Relaxed structures from a DFT study of gaseous RhF2Cl; name: chlorodifluororhodium

They can include metastable forms and fragments. An ion may have rearranged or come apart. Learned potentials proposed many of the starting structures.

The neutral form of RhF2Cl (1 Cl, 2 F and 1 Rh atoms, triplet), relaxed in ωB97X-D3(BJ):
4
pbc="F F F"
Rh -0.26 -0.257 0.17
F 0.875 -1.633 0.504
F -1.763 0.756 0.074
Cl 1.149 1.133 -0.748

The cation of RhF2Cl (1 Cl, 2 F and 1 Rh atoms, charge +1, quartet), relaxed in ωB97X-D3(BJ):
4
pbc="F F F"
Rh -0.013 -0.088 0.384
F 1.042 -1.519 0.373
F -1.084 1.224 0.925
Cl 0.055 0.383 -1.681

The anion of RhF2Cl (1 Cl, 2 F and 1 Rh atoms, charge -1, doublet), relaxed in ωB97X-D3(BJ):
4
pbc="F F F"
Rh -0.213 -0.375 0.216
F 1.379 -1.444 0.311
F -1.956 0.43 0.27
Cl 0.79 1.389 -0.797
